Relaxed crystal structures

Li4CoSbO6 (C2), relaxed in r2SCAN+U:
{"group": "C2", "cell": {"a": 5.038, "b": 8.762, "c": 5.066, "beta": 108.84}, "sites": [["Li", "2a", 0, 0, 0], ["Li", "2a", 0, 0.3203, 0], ["Li", "2a", 0, 0.6883, 0], ["Li", "2b", 0, 0.1649, 0.5], ["Co", "2b", 0, 0.8323, 0.5], ["Sb", "2b", 0, 0.4992, 0.5], ["O", "4c", 0.2203, 0.6688, 0.7302], ["O", "4c", 0.2548, 0.4852, 0.2734], ["O", "4c", 0.2433, 0.8412, 0.2724]]}

ZnCo3Fe8O16 (P1), relaxed in r2SCAN+U:
{"group": "P1", "cell": {"a": 5.948, "b": 5.959, "c": 8.398, "alpha": 90.22, "beta": 90.01, "gamma": 89.99}, "sites": [["Zn", "1a", -0.0025, 0.0019, -0.0035], ["Fe", "1a", 0.5022, 0.5045, 0.4973], ["Fe", "1a", -0.0035, 0.499, 0.25], ["Fe", "1a", 0.5033, -0.0035, 0.7508], ["Co", "1a", 0.25, 0.0034, 0.3763], ["Co", "1a", 0.0039, 0.2513, 0.625], ["Co", "1a", 0.2492, 0.498, 0.8722], ["Fe", "1a", 0.7526, 0.0022, 0.3754], ["Fe", "1a", 0.0092, 0.7504, 0.6259], ["Fe", "1a", 0.7565, 0.4964, 0.8706], ["Fe", "1a", 0.4927, 0.2474, 0.1239], ["Fe", "1a", 0.4955, 0.7527, 0.1233], ["O", "1a", 0.2705, -0.0002, 0.1294], ["O", "1a", 0.7275, -0.0001, 0.1363], ["O", "1a", -0.0053, 0.2701, 0.8668], ["O", "1a", -0.0075, 0.7336, 0.8614], ["O", "1a", 0.2393, 0.5081, 0.6196], ["O", "1a", 0.7568, 0.5097, 0.6314], ["O", "1a", 0.511, 0.2437, 0.3669], ["O", "1a", 0.5068, 0.7621, 0.3654], ["O", "1a", 0.266, 0.5, 0.1279], ["O", "1a", 0.7343, 0.5007, 0.1165], ["O", "1a", -0.0065, 0.2377, 0.3757], ["O", "1a", -0.01, 0.7583, 0.3818], ["O", "1a", 0.2429, -0.0093, 0.6227], ["O", "1a", 0.7594, -0.006, 0.6147], ["O", "1a", 0.5076, 0.2583, 0.8825], ["O", "1a", 0.5049, 0.7382, 0.884]]}

ZnCo3Fe8O16 (P-4m2), relaxed in r2SCAN:
{"group": "P-4m2", "cell": {"a": 5.94, "c": 8.395}, "sites": [["Zn", "1a", 0, 0, 0], ["Co", "1c", 0.5, 0.5, 0.5], ["Co", "2g", 0, 0.5, 0.2499], ["Fe", "4j", 0.2502, 0, 0.3756], ["Fe", "4k", 0.2506, 0.5, 0.8747], ["O", "4j", 0.2334, 0, 0.6169], ["O", "4j", 0.2694, 0, 0.1352], ["O", "4k", 0.2337, 0.5, 0.6319], ["O", "4k", 0.2667, 0.5, 0.117]]}

ZnCo3Fe8O16 (P1), relaxed in r2SCAN:
{"group": "P1", "cell": {"a": 5.908, "b": 5.925, "c": 8.342, "alpha": 90.12, "beta": 89.98, "gamma": 89.98}, "sites": [["Zn", "1a", -0.0045, -0.0008, -0.0026], ["Fe", "1a", 0.5022, 0.5042, 0.4969], ["Fe", "1a", -0.006, 0.4991, 0.2494], ["Fe", "1a", 0.5038, -0.002, 0.7499], ["Co", "1a", 0.2482, 0.0045, 0.3766], ["Co", "1a", 0.004, 0.2528, 0.625], ["Co", "1a", 0.2502, 0.498, 0.8727], ["Fe", "1a", 0.7517, 0.0014, 0.376], ["Fe", "1a", 0.0121, 0.75, 0.6242], ["Fe", "1a", 0.7565, 0.4947, 0.8686], ["Fe", "1a", 0.4889, 0.2476, 0.1251], ["Fe", "1a", 0.4943, 0.751, 0.1221], ["O", "1a", 0.2671, -0.002, 0.1315], ["O", "1a", 0.7265, 0.0002, 0.1363], ["O", "1a", -0.0011, 0.2679, 0.865], ["O", "1a", -0.0041, 0.731, 0.862], ["O", "1a", 0.2403, 0.5049, 0.6206], ["O", "1a", 0.7568, 0.5083, 0.6297], ["O", "1a", 0.5087, 0.2441, 0.3684], ["O", "1a", 0.5023, 0.763, 0.367], ["O", "1a", 0.2618, 0.4997, 0.1268], ["O", "1a", 0.7336, 0.5003, 0.1165], ["O", "1a", -0.0038, 0.2385, 0.3774], ["O", "1a", -0.0093, 0.7574, 0.3808], ["O", "1a", 0.2441, -0.0067, 0.6211], ["O", "1a", 0.7613, -0.0023, 0.6158], ["O", "1a", 0.5051, 0.2594, 0.8807], ["O", "1a", 0.5029, 0.7389, 0.8818]]}

Sr2CoGe2O7 (P-421m), relaxed in r2SCAN+U:
{"group": "P-42_1m", "cell": {"a": 8.183, "c": 5.328}, "sites": [["Sr", "4e", 0.1653, 0.6653, 0.4933], ["Co", "2a", 0, 0, 0], ["Ge", "4e", 0.3574, 0.8574, 0.0496], ["O", "2c", 0, 0.5, 0.8181], ["O", "4e", 0.3616, 0.8616, 0.7263], ["O", "8f", 0.0815, 0.1798, 0.7909]]}

MgCoAs2O7 (P1), relaxed in r2SCAN+U:
{"group": "P1", "cell": {"a": 4.794, "b": 5.329, "c": 5.452, "alpha": 103.63, "beta": 98.74, "gamma": 98.94}, "sites": [["Mg", "1a", 0, 0, 0], ["Co", "1a", 0.9732, 0.6513, 0.4142], ["As", "1a", 0.4141, 0.5424, 0.8999], ["As", "1a", 0.5992, 0.1008, 0.4419], ["O", "1a", 0.2025, 0.7228, 0.7734], ["O", "1a", 0.2444, 0.341, 0.0378], ["O", "1a", 0.2684, 0.9244, 0.3015], ["O", "1a", 0.5451, 0.3937, 0.6332], ["O", "1a", 0.722, 0.7236, 0.0931], ["O", "1a", 0.7827, 0.9448, 0.6249], ["O", "1a", 0.8054, 0.2475, 0.27]]}

Mg2As2O7 (C2), relaxed in r2SCAN+U:
{"group": "C2", "cell": {"a": 6.567, "b": 8.531, "c": 4.769, "beta": 103.59}, "sites": [["Mg", "2a", 0, 0, 0], ["Mg", "2a", 0, 0.3773, 0], ["As", "4c", 0.2311, 0.6819, 0.4019], ["O", "2b", 0, 0.6428, 0.5], ["O", "4c", 0.0997, 0.1897, 0.2742], ["O", "4c", 0.2207, 0.8477, 0.2153], ["O", "4c", 0.242, 0.5214, 0.2028]]}
